Relaxed point defects in LiK7Si8 (Pa-3)

Each is one defect in a periodic cell, named by the atoms that it adds and removes. Nearby atoms may have rearranged, and its site needn't be the most stable one. Unless it was free, the lattice is the bulk crystal's, which may come from another functional.

One interstitial Li atom (K56Li9Si64, charge +1), relaxed in r2SCAN+rVV10:
129
Lattice="12.413 12.413 0 12.413 0 -12.413 0 12.413 -12.413" pbc="T T T"
Li 18.601 18.609 -24.725
K 17.989 15.772 -22.451
Si 13.212 13.043 -22.35
Si 14.789 14.827 -22.334
Si 17.65 19.323 -22.325
K 22.441 24.22 -22.042
K 20.626 18.055 -21.802
K 14.703 18.07 -21.418
Si 22.329 20.936 -21.075
K 19.112 22.069 -20.992
Si 11.811 8.443 -19.635
Si 19.287 14.891 -19.471
Si 8.676 13.221 -19.303
Si 22.351 19.343 -19.297
K 15.838 14.763 -19.135
K 12.44 12.469 -18.648
Li 12.409 18.599 -18.617
Li 18.618 24.822 -18.618
K 18.561 18.645 -18.492
K 9.048 9.99 -18.147
Si 16.154 11.557 -17.969
K 9.629 16.231 -18.013
K 21.979 16.245 -17.986
Si 14.878 17.769 -17.955
Si 17.974 22.357 -17.763
Si 13.077 16.138 -17.724
K 12.98 8.971 -16.356
K 18.079 15.198 -16.251
K 12.968 21.437 -16.329
Si 16.189 9.978 -16.184
Si 5.35 11.765 -16.152
Si 17.766 11.764 -16.151
Si 14.868 16.204 -16.155
Si 16.186 22.389 -16.184
Si 13.302 5.557 -16.072
Si 13.275 17.976 -16.142
K 8.579 12.899 -15.864
K 10.093 6.679 -15.785
K 20.97 12.928 -15.837
K 14.737 12.961 -15.26
K 16.357 6.771 -15.173
K 16.33 19.173 -15.229
Si 10.029 9.905 -14.927
Si 11.585 11.714 -14.878
Si 19.478 17.932 -14.856
Si 21.034 16.127 -14.787
K 6.789 9.016 -14.748
K 24.28 15.213 -14.699
Si 8.662 16.115 -14.73
K 11.899 15.226 -14.64
Si 11.765 9.866 -13.298
Si 11.773 22.352 -13.273
Si 19.249 16.144 -13.211
Si 9.915 11.438 -13.118
Si 22.347 11.52 -13.076
Si 6.883 16.14 -13.139
Si 8.674 5.325 -13.037
K 15.178 10.148 -12.975
K 15.233 22.535 -12.966
K 15.786 3.883 -12.885
K 15.791 16.297 -12.919
Si 8.829 17.581 -12.852
K 12.825 19.032 -12.822
Li 6.207 6.202 -12.394
K 12.413 6.205 -12.409
K 6.075 12.35 -12.441
Li 12.313 12.391 -12.402
K 18.675 12.444 -12.439
Li 24.808 12.413 -12.408
K 9.008 8.492 -11.865
K 9.025 20.847 -11.9
K 9.605 2.31 -11.834
Si 16.076 7.09 -11.761
Si 14.652 13.425 -11.805
K 9.385 14.412 -11.848
Si 16.146 19.48 -11.769
Si 2.443 13.27 -11.726
Si 5.548 8.67 -11.564
Si 17.925 8.671 -11.582
Si 13.037 2.466 -11.531
Si 12.849 15.027 -11.375
Li 10.968 17.162 -10.965
K 0.513 9.588 -10.09
K 12.891 9.577 -10.09
Si 3.748 8.663 -9.999
Si 16.117 8.719 -10.025
K 18.015 15.835 -10.024
Si 5.316 6.87 -9.932
Si 13.141 13.086 -9.931
Si 14.73 14.867 -9.911
K 8.518 5.626 -9.605
K 10.041 11.78 -9.564
K 3.839 11.872 -8.988
K 16.2 11.936 -9.045
K 14.647 18.106 -9.019
Si 11.381 19.056 -8.827
Si 11.535 6.829 -8.672
Si 7.061 13.078 -8.684
Si 19.431 13.095 -8.676
Si 8.638 2.428 -8.635
Si 9.924 8.58 -8.622
K 6.725 9.629 -8.554
Si 8.649 14.853 -8.645
K 11.837 3.397 -8.513
K 11.851 15.594 -8.206
Si 11.727 8.648 -7.063
Si 6.891 2.466 -7.016
Si 8.687 13.265 -6.871
Si 9.939 7.003 -6.837
K 2.852 8.529 -6.757
K 15.227 8.539 -6.788
K 15.866 14.786 -6.695
K 6.242 6.23 -6.259
Li 6.213 12.419 -6.211
Li 12.407 18.518 -6.186
K 12.443 12.281 -6.147
K 8.992 10.042 -5.664
Si 16.152 11.554 -5.561
Si 2.47 5.376 -5.507
Si 5.56 9.947 -5.351
Si 13.121 16.12 -5.231
K 5.735 2.838 -3.786
Si 2.517 3.819 -3.698
K 10.092 6.715 -3.381
K 2.336 0.58 -2.811
Si 10.002 9.951 -2.454
Si 11.566 11.752 -2.463
K 6.759 9.054 -2.322
Si 7.224 5.599 -2.238

One K vacancy (K55Li8Si64, charge -1), relaxed in r2SCAN+rVV10:
127
Lattice="12.413 12.413 0 12.413 0 -12.413 0 12.413 -12.413" pbc="T T T"
K 21.407 20.95 -24.262
K 18.091 15.822 -22.466
Si 17.728 19.272 -22.46
Si 13.258 13.089 -22.351
Si 14.857 14.856 -22.387
K 22.481 24.267 -22.018
K 20.853 18.105 -21.841
K 14.779 18.088 -21.419
Si 22.436 21.072 -21.067
K 19.134 21.837 -20.853
Si 11.84 8.722 -19.522
Si 19.27 14.78 -19.516
Si 8.674 13.253 -19.259
Si 22.459 19.513 -19.275
K 15.821 14.775 -19.152
K 15.403 20.849 -19.135
K 12.413 12.412 -18.621
Li 12.387 18.597 -18.605
K 9.005 10.048 -18.091
K 9.588 16.277 -18.056
K 21.834 16.39 -18.109
Si 16.154 11.571 -17.984
Si 14.783 17.724 -17.969
Si 12.988 16.103 -17.72
Si 17.968 22.456 -17.728
K 18.107 15.401 -16.391
K 12.952 9.001 -16.3
K 12.98 21.405 -16.29
Si 13.255 5.567 -16.155
Si 16.181 10 -16.198
Si 17.77 11.779 -16.172
Si 14.805 16.166 -16.177
Si 16.176 22.433 -16.169
Si 5.307 11.837 -16.105
Si 13.205 17.929 -16.119
K 10.051 6.737 -15.824
K 8.528 12.948 -15.826
K 20.951 12.978 -15.836
K 16.39 19.132 -15.405
K 16.277 6.772 -15.241
K 14.761 12.971 -15.225
Si 9.972 9.97 -14.857
Si 11.571 11.737 -14.891
K 6.737 9.004 -14.777
K 24.267 15.223 -14.762
Si 8.632 16.179 -14.829
Si 21.072 16.174 -14.808
Si 19.515 17.967 -14.785
K 11.837 15.184 -14.725
Si 11.739 9.935 -13.258
Si 6.846 16.153 -13.257
Si 11.755 22.356 -13.263
Si 19.31 16.117 -13.207
Si 9.937 11.568 -13.089
Si 22.356 11.564 -13.073
Si 8.724 5.305 -12.991
K 15.184 10.101 -12.991
K 15.833 16.288 -12.981
Si 8.658 17.77 -13.049
K 15.224 22.478 -12.974
Li 6.229 6.189 -12.388
K 12.414 6.206 -12.414
Li 18.6 6.224 -12.444
K 6.207 12.412 -12.414
Li 12.411 12.41 -12.417
K 18.62 12.412 -12.415
K 12.414 18.619 -12.415
K 9.004 8.526 -11.878
K 9.604 14.76 -11.857
K 9.643 2.311 -11.839
Si 16.106 7.107 -11.84
Si 14.884 13.261 -11.756
Si 16.171 19.468 -11.782
Si 2.478 13.257 -11.741
Si 13.089 2.477 -11.572
Si 5.57 8.672 -11.574
Si 17.931 8.71 -11.624
Si 13.073 14.883 -11.566
K 0.579 9.643 -10.104
K 12.975 9.603 -10.068
K 18.08 15.801 -10.066
Si 5.365 6.864 -9.953
Si 3.783 8.645 -10.003
Si 16.17 8.651 -10.023
Si 14.85 14.848 -9.98
Si 13.263 13.072 -9.944
K 8.551 5.639 -9.59
K 10.104 11.837 -9.643
K 16.289 11.847 -8.993
K 3.886 11.876 -9.005
K 14.765 18.076 -9.026
Si 11.574 6.845 -8.676
Si 7.108 12.987 -8.726
Si 19.471 13.045 -8.658
Si 8.65 14.804 -8.661
Si 11.625 19.31 -8.711
Si 8.647 2.412 -8.633
Si 10.002 8.632 -8.648
K 6.774 9.586 -8.552
K 11.877 3.411 -8.529
K 11.847 15.833 -8.539
Si 6.865 2.461 -7.051
Si 11.782 8.657 -7.059
Si 9.953 7.05 -6.867
Si 8.708 13.203 -6.899
K 2.827 8.547 -6.776
K 15.802 14.763 -6.75
Li 6.19 0.027 -6.187
Li 0.029 6.227 -6.226
K 6.208 6.206 -6.208
Li 6.224 12.384 -6.231
K 12.413 12.413 -6.207
K 9.025 10.062 -5.667
Si 2.463 5.362 -5.55
Si 16.119 11.621 -5.519
Si 5.549 9.95 -5.366
Si 13.046 16.169 -5.358
K 5.641 2.825 -3.866
Si 2.413 3.78 -3.77
K 10.065 6.749 -3.391
K 2.311 0.575 -2.773
Si 7.051 5.548 -2.466
Si 11.565 11.754 -2.472
K 6.749 9.025 -2.352
Si 9.979 9.978 -2.437
K 3.411 3.887 -0.54
Li 0.004 0.003 0.001

One Li vacancy (K56Li7Si64, charge -1), relaxed in r2SCAN+rVV10:
127
Lattice="12.413 12.413 0 12.413 0 -12.413 0 12.413 -12.413" pbc="T T T"
K 21.427 20.976 -24.313
K 18.081 15.823 -22.486
Si 17.782 19.291 -22.358
Si 13.301 13.121 -22.331
Si 14.907 14.907 -22.342
K 22.548 24.319 -22.131
K 14.758 18.079 -21.419
Si 22.405 21.071 -21.065
K 19.185 22.035 -20.972
Si 11.764 8.687 -19.474
Si 19.291 14.883 -19.46
Si 8.687 13.247 -19.296
Si 22.367 19.473 -19.292
K 15.82 14.757 -19.167
K 12.438 12.423 -18.694
K 18.616 18.616 -18.624
K 9.013 10.074 -18.087
K 9.623 16.274 -18.087
K 22.034 16.272 -18.058
Si 16.138 11.567 -17.966
Si 14.883 17.78 -17.95
Si 13.078 16.155 -17.766
Si 17.953 22.365 -17.771
K 12.958 8.999 -16.284
K 18.085 15.203 -16.276
K 12.93 21.423 -16.268
Si 16.175 9.974 -16.193
Si 17.764 11.748 -16.157
Si 14.852 16.19 -16.177
Si 16.18 22.401 -16.175
Si 13.246 5.53 -16.142
Si 5.355 11.762 -16.143
Si 13.261 17.963 -16.139
K 10.075 6.744 -15.817
K 20.974 12.928 -15.817
K 8.544 12.956 -15.828
K 16.273 6.741 -15.205
K 14.753 12.96 -15.223
K 16.27 19.183 -15.206
Si 11.568 11.753 -14.885
Si 8.636 16.174 -14.855
Si 19.47 17.952 -14.877
K 6.742 9.012 -14.753
Si 9.978 9.978 -14.85
K 11.866 15.221 -14.755
Si 21.067 16.178 -14.84
K 24.314 15.11 -14.699
Si 11.754 9.943 -13.26
Si 6.863 16.136 -13.263
Si 11.71 22.339 -13.3
Si 19.295 16.141 -13.249
Si 8.685 5.356 -13.067
Si 22.34 11.531 -13.123
Si 9.943 11.568 -13.075
Si 8.671 17.764 -13.081
K 15.221 10.072 -12.963
K 15.826 16.282 -12.959
K 15.114 22.54 -12.927
K 12.423 6.131 -12.39
Li 6.207 6.207 -12.415
K 6.133 12.438 -12.404
Li 12.414 12.413 -12.415
K 18.693 12.388 -12.424
K 12.404 18.693 -12.439
K 9.713 2.284 -11.906
K 9.001 8.544 -11.871
K 9.606 14.754 -11.868
Si 14.884 13.258 -11.755
Si 16.143 19.47 -11.762
Si 16.157 7.061 -11.75
Si 2.489 13.291 -11.706
Si 5.533 8.685 -11.58
Si 17.965 8.69 -11.568
Si 13.074 14.883 -11.57
Si 13.117 2.481 -11.533
K 12.962 9.605 -10.075
K 0.513 9.718 -10.134
K 18.085 15.814 -10.076
Si 5.357 6.874 -9.952
Si 3.76 8.648 -9.99
Si 16.192 8.652 -9.976
Si 14.849 14.848 -9.981
Si 13.259 13.073 -9.945
K 8.557 5.643 -9.623
K 10.074 11.867 -9.606
K 8.554 18.087 -9.625
K 3.855 11.897 -9.012
K 16.282 11.87 -9.001
K 14.753 18.083 -9.013
Si 8.649 2.425 -8.656
Si 11.567 6.863 -8.692
Si 9.975 8.636 -8.654
Si 7.063 13.078 -8.672
Si 19.472 13.064 -8.686
Si 11.582 19.297 -8.689
K 11.898 3.404 -8.565
K 6.742 9.623 -8.554
Si 8.652 14.853 -8.636
K 11.87 15.828 -8.546
Si 6.875 2.461 -7.059
Si 11.75 8.671 -7.065
Si 9.944 7.046 -6.881
Si 8.69 13.261 -6.863
K 2.793 8.556 -6.773
K 15.205 8.552 -6.744
K 15.814 14.752 -6.744
Li 6.207 0 -6.208
Li 0.001 6.208 -6.209
K 6.211 6.211 -6.204
Li 12.414 6.207 -6.209
Li 6.207 12.414 -6.208
K 12.388 12.404 -6.134
K 9.006 10.07 -5.668
Si 2.461 5.355 -5.54
Si 16.141 11.579 -5.533
Si 5.536 9.944 -5.37
Si 13.064 16.141 -5.358
K 5.642 2.792 -3.859
Si 2.423 3.756 -3.767
K 10.071 6.748 -3.411
K 2.281 0.508 -2.698
Si 7.046 5.535 -2.472
Si 9.922 9.922 -2.493
Si 11.53 11.706 -2.496
K 6.747 9.004 -2.345
K 3.4 3.849 -0.519
Li 6.207 6.207 -0.002
